Relaxed point defects in SiO2 (P3221)

Each is one defect in a periodic cell, named by the atoms that it adds and removes. Nearby atoms may have rearranged, and its site needn't be the most stable one. Unless it was free, the lattice is the bulk crystal's, which may come from another functional.

Al in place of one Si atom (AlO48Si23, charge -1), relaxed in HSE06:
72
Lattice="-4.9231 -8.527 0 -9.8461 0 0 0 0 -10.8369" pbc="T T T"
Si -13.442 -6.256 -10.832
Si -8.511 -6.252 -10.828
Si -6.104 -1.998 -10.811
O -11.98 -5.988 -10.231
O -7.061 -6.005 -10.171
O -9.546 -1.847 -10.239
O -4.648 -1.755 -10.168
O -9.527 -6.729 -9.688
O -4.606 -6.73 -9.671
O -7.112 -2.531 -9.684
O -2.188 -2.516 -9.709
Si -11.011 -6.572 -9.055
Si -6.048 -6.488 -9.006
Si -8.577 -2.317 -9.02
Si -3.622 -2.251 -9.03
O -11.528 -7.955 -8.516
O -9.092 -3.753 -8.466
O -6.57 -7.871 -8.371
O -4.135 -3.614 -8.353
O -10.954 -5.461 -7.869
O -5.986 -5.365 -7.851
O -3.5 -1.122 -7.891
O -8.596 -1.272 -7.844
Si -10.004 -4.319 -7.265
Si -5.081 -4.207 -7.183
Al -7.609 0.001 -7.225
Si -2.567 0 -7.225
O -8.423 -7.404 -6.557
O -13.519 -7.252 -6.609
O -10.91 -3.16 -6.6
O -6.032 -3.064 -6.581
O -9.06 -4.913 -6.094
O -1.649 -0.655 -6.077
O -4.171 -4.772 -5.979
O -6.609 -0.57 -5.929
Si -8.545 -6.276 -5.419
Si -3.654 -6.21 -5.43
Si -10.972 -2.039 -5.444
Si -6.089 -1.954 -5.394
O -12.034 -5.997 -4.768
O -9.529 -1.798 -4.782
O -4.605 -1.799 -4.764
O -7.11 -6.012 -4.74
O -9.571 -6.774 -4.282
O -2.139 -2.522 -4.279
O -4.623 -6.682 -4.213
O -7.058 -2.541 -4.221
Si -11.027 -6.529 -3.638
Si -6.081 -6.483 -3.592
Si -8.52 -2.271 -3.618
Si -3.589 -2.273 -3.622
O -11.534 -7.894 -2.955
O -9.062 -3.638 -2.965
O -6.574 -7.875 -2.948
O -4.102 -3.634 -2.933
O -10.913 -5.421 -2.468
O -8.474 -1.134 -2.469
O -3.503 -1.132 -2.479
O -6.033 -5.361 -2.434
Si -9.99 -4.282 -1.818
Si -5.065 -4.245 -1.795
Si -7.544 0 -1.806
Si -2.582 0 -1.806
O -10.958 -3.165 -1.18
O -13.397 -7.392 -1.144
O -8.425 -7.393 -1.135
O -5.988 -3.105 -1.145
O -9.028 -4.892 -0.679
O -1.654 -0.652 -0.663
O -6.614 -0.633 -0.655
O -4.14 -4.887 -0.646
Si -11.006 -2.044 -0.021

Al in place of one Si atom (AlO48Si23, atomic moments summing to 0.8 μB), loosely relaxed in HSE06:
72
Lattice="-4.9231 -8.527 0 -9.8461 0 0 0 0 -10.8369" pbc="T T T"
Si -6.088 -2.012 -10.826
O -9.54 -1.878 -10.284
O -12.033 -6.115 -10.162
O -7.065 -5.981 -10.169
O -4.641 -1.754 -10.17
O -4.638 -6.766 -9.668
O -9.514 -6.731 -9.697
O -7.097 -2.546 -9.693
O -2.178 -2.526 -9.712
Si -10.947 -6.48 -9.055
Si -8.571 -2.323 -9.071
Si -6.072 -6.486 -8.995
Si -3.614 -2.259 -9.034
O -11.474 -7.954 -8.446
O -6.601 -7.866 -8.367
O -9.077 -3.726 -8.435
O -4.117 -3.629 -8.362
O -8.595 -1.209 -7.943
O -3.519 -1.127 -7.892
O -10.918 -5.451 -7.839
O -5.985 -5.367 -7.842
Si -7.516 -8.526 -7.221
Si -9.972 -4.281 -7.221
Si -5.073 -4.207 -7.192
Al -7.711 -0.02 -7.127
O -8.459 -7.4 -6.563
O -13.525 -7.207 -6.608
O -10.91 -3.144 -6.585
O -6.024 -3.049 -6.61
O -9.047 -4.901 -6.061
O -1.667 -0.642 -6.071
O -4.175 -4.745 -5.964
O -6.559 -0.555 -5.984
Si -8.544 -6.282 -5.404
Si -3.658 -6.173 -5.407
Si -10.985 -2.018 -5.43
Si -6.057 -1.959 -5.414
O -12.028 -5.994 -4.769
O -9.524 -1.771 -4.8
O -4.591 -1.793 -4.768
O -7.104 -6.033 -4.737
O -9.574 -6.782 -4.273
O -7.065 -2.499 -4.262
O -2.132 -2.513 -4.26
O -4.617 -6.686 -4.206
Si -11.028 -6.534 -3.632
Si -6.079 -6.5 -3.584
Si -8.525 -2.267 -3.631
Si -3.588 -2.275 -3.612
O -11.545 -7.904 -2.962
O -6.571 -7.895 -2.951
O -9.062 -3.644 -2.99
O -4.102 -3.646 -2.942
O -10.917 -5.431 -2.46
O -8.471 -1.154 -2.465
O -3.519 -1.137 -2.467
O -6.022 -5.381 -2.421
Si -9.996 -4.274 -1.838
Si -5.052 -4.26 -1.796
Si -7.545 -0.017 -1.809
Si -2.585 -0.007 -1.809
O -13.412 -7.415 -1.151
O -10.977 -3.168 -1.206
O -5.975 -3.114 -1.156
O -8.421 -7.385 -1.145
O -9.051 -4.884 -0.677
O -1.661 -0.652 -0.66
O -4.117 -4.902 -0.641
O -6.618 -0.634 -0.639
Si -3.651 -6.297 -0.003
Si -8.491 -6.239 -0.019
Si -11.015 -2.052 -0.041

Al in place of one Si atom (AlO48Si23, charge +1), loosely relaxed in HSE06:
72
Lattice="-4.9231 -8.527 0 -9.8461 0 0 0 0 -10.8369" pbc="T T T"
O -11.972 -6.013 -10.243
O -7.016 -6.012 -10.196
O -9.548 -1.851 -10.226
O -4.649 -1.728 -10.162
O -9.486 -6.66 -9.657
O -7.093 -2.557 -9.713
O -2.185 -2.518 -9.708
O -4.566 -6.739 -9.639
Si -10.969 -6.486 -9.07
Si -8.553 -2.355 -9.063
Si -6.033 -6.508 -9.016
Si -3.619 -2.237 -9.031
O -11.485 -7.898 -8.501
O -6.554 -7.895 -8.386
O -9.058 -3.736 -8.408
O -4.154 -3.602 -8.372
O -10.985 -5.403 -7.87
O -8.529 -1.256 -7.899
O -3.504 -1.121 -7.879
O -5.981 -5.398 -7.844
Al -12.497 -8.512 -7.242
Si -7.493 -8.511 -7.231
Si -10.018 -4.286 -7.227
Si -5.077 -4.231 -7.216
O -8.429 -7.371 -6.592
O -13.467 -7.259 -6.564
O -10.909 -3.099 -6.608
O -6.029 -3.109 -6.555
O -9.117 -4.91 -6.05
O -1.657 -0.608 -6.058
O -4.138 -4.782 -6.018
O -6.559 -0.616 -5.989
Si -8.567 -6.28 -5.418
Si -3.649 -6.181 -5.378
Si -10.979 -1.994 -5.434
Si -6.044 -2.006 -5.373
O -4.582 -1.81 -4.751
O -9.517 -1.748 -4.799
O -12.038 -5.99 -4.724
O -7.144 -5.991 -4.727
O -9.594 -6.835 -4.303
O -2.115 -2.506 -4.261
O -4.664 -6.7 -4.241
O -7.08 -2.477 -4.228
Si -11.017 -6.559 -3.609
Si -6.124 -6.491 -3.586
Si -8.554 -2.255 -3.609
Si -3.563 -2.284 -3.597
O -11.562 -7.932 -2.974
O -6.611 -7.882 -2.955
O -4.084 -3.668 -2.958
O -9.082 -3.642 -3
O -10.877 -5.466 -2.434
O -6.011 -5.373 -2.434
O -3.517 -1.16 -2.444
O -8.501 -1.15 -2.436
Si -9.965 -4.295 -1.821
Si -5.047 -4.251 -1.801
Si -7.567 -0.003 -1.798
Si -2.593 -0.013 -1.796
O -13.411 -7.38 -1.154
O -10.932 -3.186 -1.166
O -5.964 -3.084 -1.184
O -8.442 -7.419 -1.108
O -8.974 -4.884 -0.695
O -1.636 -0.654 -0.669
O -4.135 -4.871 -0.627
O -6.638 -0.624 -0.634
Si -13.454 -6.254 -0.002
Si -8.471 -6.247 -0.002
Si -11.015 -2.048 -0.028
Si -6.08 -1.994 -0.005

Al in place of one Si atom (AlO48Si23, charge +3), loosely relaxed in HSE06:
72
Lattice="-4.9231 -8.527 0 -9.8461 0 0 0 0 -10.8369" pbc="T T T"
Si -13.451 -6.25 -10.835
O -11.98 -6.02 -10.209
O -7.02 -5.985 -10.195
O -9.552 -1.827 -10.221
O -4.648 -1.716 -10.147
O -9.484 -6.675 -9.661
O -4.585 -6.738 -9.651
O -7.098 -2.547 -9.718
O -2.183 -2.5 -9.693
Si -10.96 -6.503 -9.057
Si -8.557 -2.354 -9.065
Si -6.048 -6.502 -9.014
Si -3.622 -2.237 -9.017
O -11.488 -7.918 -8.494
O -6.58 -7.886 -8.396
O -9.082 -3.734 -8.426
O -4.146 -3.616 -8.379
O -8.547 -1.258 -7.895
O -3.511 -1.126 -7.857
O -10.961 -5.432 -7.847
O -5.983 -5.394 -7.841
Al -12.521 -8.505 -7.234
Si -7.492 -8.51 -7.226
Si -10.009 -4.288 -7.221
Si -5.078 -4.221 -7.219
O -8.419 -7.366 -6.573
O -13.479 -7.243 -6.554
O -10.906 -3.111 -6.591
O -6.021 -3.084 -6.57
O -9.072 -4.882 -6.06
O -1.64 -0.61 -6.072
O -4.15 -4.777 -6.014
O -6.582 -0.601 -5.975
Si -8.547 -6.256 -5.414
Si -3.64 -6.163 -5.371
Si -10.979 -1.991 -5.431
Si -6.052 -2 -5.374
O -9.523 -1.744 -4.784
O -12.033 -5.963 -4.71
O -7.117 -5.973 -4.73
O -4.593 -1.788 -4.75
O -9.58 -6.789 -4.293
O -2.124 -2.496 -4.262
O -4.648 -6.701 -4.23
O -7.088 -2.488 -4.239
Si -11.012 -6.543 -3.601
Si -6.117 -6.496 -3.583
Si -8.554 -2.256 -3.602
Si -3.573 -2.273 -3.601
O -11.559 -7.924 -2.985
O -6.616 -7.885 -2.968
O -4.087 -3.664 -2.968
O -9.091 -3.64 -2.991
O -10.885 -5.464 -2.41
O -5.989 -5.379 -2.426
O -8.487 -1.152 -2.432
O -3.524 -1.156 -2.438
Si -9.968 -4.289 -1.809
Si -5.035 -4.24 -1.799
Si -7.552 -0.002 -1.803
Si -2.592 -0.004 -1.802
O -5.948 -3.073 -1.175
O -13.393 -7.38 -1.146
O -8.429 -7.395 -1.12
O -10.931 -3.177 -1.146
O -8.979 -4.865 -0.677
O -1.641 -0.646 -0.674
O -4.113 -4.868 -0.637
O -6.618 -0.605 -0.635
Si -8.474 -6.235 -0.001
Si -6.076 -1.98 0.001
Si -1.177 -2.029 -0.02

Al in place of one Si atom (AlO48Si23, charge +2, atomic moments summing to 2.6 μB), loosely relaxed in HSE06:
72
Lattice="-4.9231 -8.527 0 -9.8461 0 0 0 0 -10.8369" pbc="T T T"
Si -13.466 -6.277 -10.825
O -11.979 -6.077 -10.212
O -7.017 -6.021 -10.193
O -9.538 -1.82 -10.214
O -4.646 -1.726 -10.168
O -9.487 -6.705 -9.657
O -7.076 -2.586 -9.727
O -2.179 -2.499 -9.694
O -4.564 -6.757 -9.606
Si -10.948 -6.492 -9.058
Si -8.529 -2.445 -9.107
Si -6.045 -6.513 -9.007
Si -3.626 -2.233 -9.028
O -11.533 -7.9 -8.427
O -6.559 -7.899 -8.375
O -9.056 -3.773 -8.41
O -4.143 -3.616 -8.391
O -8.636 -1.263 -7.976
O -3.524 -1.124 -7.87
O -10.968 -5.435 -7.844
O -5.985 -5.395 -7.837
Al -12.608 -8.524 -7.224
Si -7.509 -8.516 -7.226
Si -10.018 -4.298 -7.201
Si -5.088 -4.209 -7.242
O -8.449 -7.376 -6.592
O -10.91 -3.104 -6.617
O -6.036 -3.062 -6.611
O -13.58 -7.257 -6.482
O -1.653 -0.609 -6.065
O -9.094 -4.898 -6.039
O -4.141 -4.746 -6.025
O -6.611 -0.596 -6.003
Si -8.563 -6.285 -5.419
Si -10.98 -1.995 -5.44
Si -6.028 -2.014 -5.39
Si -3.625 -6.08 -5.334
O -4.573 -1.801 -4.778
O -9.504 -1.747 -4.833
O -12.017 -5.959 -4.715
O -7.12 -6.012 -4.748
O -9.583 -6.818 -4.292
O -2.107 -2.505 -4.262
O -7.072 -2.439 -4.253
O -4.639 -6.725 -4.249
Si -10.994 -6.54 -3.581
Si -6.142 -6.516 -3.589
Si -3.559 -2.28 -3.609
Si -8.553 -2.242 -3.624
O -11.572 -7.907 -2.969
O -6.599 -7.908 -2.967
O -4.06 -3.674 -2.972
O -9.052 -3.637 -3.005
O -5.947 -5.395 -2.462
O -8.508 -1.14 -2.452
O -10.867 -5.438 -2.417
O -3.518 -1.165 -2.446
Si -9.925 -4.286 -1.818
Si -5.007 -4.254 -1.802
Si -7.571 -0.004 -1.799
Si -2.606 -0.009 -1.804
O -5.945 -3.096 -1.203
O -13.428 -7.393 -1.147
O -8.441 -7.396 -1.137
O -10.864 -3.156 -1.135
O -8.963 -4.87 -0.665
O -1.643 -0.628 -0.662
O -4.12 -4.886 -0.616
O -6.652 -0.633 -0.629
Si -8.472 -6.254 0
Si -6.063 -2.001 -0.031
Si -1.201 -2.017 -0.024
